Relaxed crystal structures

MgTa3N4 (P-3m1), relaxed in r2SCAN:
{"group": "P-3m1", "cell": {"a": 3.003, "c": 10.694}, "sites": [["Mg", "1a", 0, 0, 0], ["Ta", "1b", 0, 0, 0.5], ["Ta", "2d", "1/3", "2/3", 0.7537], ["N", "2d", "1/3", "2/3", 0.1251], ["N", "2d", "1/3", "2/3", 0.3742]]}

MgTa3N4 (Pmma), relaxed in r2SCAN:
{"group": "Pmma", "cell": {"a": 10.594, "b": 2.98, "c": 5.237}, "sites": [["Mg", "2a", 0, 0, 0], ["Ta", "2d", 0, 0.5, 0.5], ["Ta", "2e", 0.25, 0, 0.6504], ["Ta", "2f", 0.25, 0.5, 0.1467], ["N", "4i", 0.1227, 0, 0.3186], ["N", "4j", 0.1203, 0.5, 0.8236]]}

ScZrTa2N4 (P-3m1), relaxed in r2SCAN:
{"group": "P-3m1", "cell": {"a": 3.057, "c": 10.858}, "sites": [["Sc", "1a", 0, 0, 0], ["Zr", "1b", 0, 0, 0.5], ["Ta", "2d", "1/3", "2/3", 0.7552], ["N", "2d", "1/3", "2/3", 0.122], ["N", "2d", "1/3", "2/3", 0.3658]]}

Hf3TaN4 (Pm-3m), relaxed in r2SCAN:
{"group": "Pm-3m", "cell": {"a": 4.492}, "sites": [["Hf", "3c", 0, 0.5, 0.5], ["Ta", "1a", 0, 0, 0], ["N", "1b", 0.5, 0.5, 0.5], ["N", "3d", 0.5, 0, 0]]}

Zr3TaN4 (Pm-3m), relaxed in r2SCAN:
{"group": "Pm-3m", "cell": {"a": 4.535}, "sites": [["Zr", "3c", 0, 0.5, 0.5], ["Ta", "1a", 0, 0, 0], ["N", "1b", 0.5, 0.5, 0.5], ["N", "3d", 0.5, 0, 0]]}

Ta2ZnAl5 (P4/mmm), relaxed in r2SCAN:
{"group": "P4/mmm", "cell": {"a": 3.821, "c": 8.556}, "sites": [["Ta", "1a", 0, 0, 0], ["Ta", "1d", 0.5, 0.5, 0.5], ["Zn", "1c", 0.5, 0.5, 0], ["Al", "1b", 0, 0, 0.5], ["Al", "4i", 0, 0.5, 0.2465]]}

Ta2ZnGa5 (P-4m2), relaxed in r2SCAN:
{"group": "P-4m2", "cell": {"a": 3.754, "c": 8.784}, "sites": [["Zn", "1a", 0, 0, 0], ["Ga", "1b", 0.5, 0.5, 0], ["Ga", "1c", 0.5, 0.5, 0.5], ["Ga", "1d", 0, 0, 0.5], ["Ta", "2g", 0, 0.5, 0.7443], ["Ga", "2g", 0, 0.5, 0.2323]]}

HfTaZnGa4Ge (Pmm2), relaxed in r2SCAN:
{"group": "Pmm2", "cell": {"a": 3.789, "b": 3.812, "c": 8.896}, "sites": [["Zn", "1a", 0, 0, 0], ["Ga", "1d", 0.5, 0.5, 0.0006], ["Ge", "1d", 0.5, 0.5, 0.5086], ["Ga", "1a", 0, 0, 0.5082], ["Ta", "1b", 0, 0.5, 0.7423], ["Hf", "1c", 0.5, 0, 0.2636], ["Ga", "1b", 0, 0.5, 0.2173], ["Ga", "1c", 0.5, 0, 0.783]]}

TaW2Si5 (P4/mmm), relaxed in r2SCAN:
{"group": "P4/mmm", "cell": {"a": 3.196, "c": 10.929}, "sites": [["Ta", "1a", 0, 0, 0], ["Si", "2h", 0.5, 0.5, 0.1283], ["Si", "2g", 0, 0, 0.2503], ["W", "2h", 0.5, 0.5, 0.369], ["Si", "1b", 0, 0, 0.5]]}

WRe2Si5 (P4/mmm), relaxed in r2SCAN:
{"group": "P4/mmm", "cell": {"a": 3.133, "c": 10.689}, "sites": [["W", "1a", 0, 0, 0], ["Si", "2h", 0.5, 0.5, 0.1219], ["Si", "2g", 0, 0, 0.2486], ["Re", "2h", 0.5, 0.5, 0.3601], ["Si", "1b", 0, 0, 0.5]]}

HfTaZnGa4Si (Pmm2), relaxed in r2SCAN:
{"group": "Pmm2", "cell": {"a": 3.766, "b": 3.795, "c": 8.825}, "sites": [["Zn", "1a", 0, 0, 0], ["Ga", "1d", 0.5, 0.5, 0.0006], ["Si", "1d", 0.5, 0.5, 0.5099], ["Ga", "1a", 0, 0, 0.5071], ["Ta", "1b", 0, 0.5, 0.7389], ["Hf", "1c", 0.5, 0, 0.2652], ["Ga", "1b", 0, 0.5, 0.2223], ["Ga", "1c", 0.5, 0, 0.7793]]}

Ta5Si3 (I4/mcm), relaxed in r2SCAN:
{"group": "I4/mcm", "cell": {"a": 6.528, "c": 11.855}, "sites": [["Ta", "4c", 0, 0, 0], ["Ta", "16l", 0.1651, 0.6651, 0.1499], ["Si", "4a", 0, 0, 0.25], ["Si", "8h", 0.3704, 0.8704, 0]]}

HfTaZnGa4Ge (P2), relaxed in r2SCAN:
{"group": "P2", "cell": {"a": 5.171, "b": 5.396, "c": 5.167, "beta": 117.16}, "sites": [["Zn", "1a", 0, 0, 0], ["Ga", "1a", 0, 0.497, 0], ["Ge", "1d", 0.5, -0.0053, 0.5], ["Ga", "1d", 0.5, 0.4937, 0.5], ["Ta", "1c", 0.5, 0.2491, 0], ["Ga", "1c", 0.5, 0.7494, 0], ["Hf", "1b", 0, 0.7492, 0.5], ["Ga", "1b", 0, 0.2489, 0.5]]}
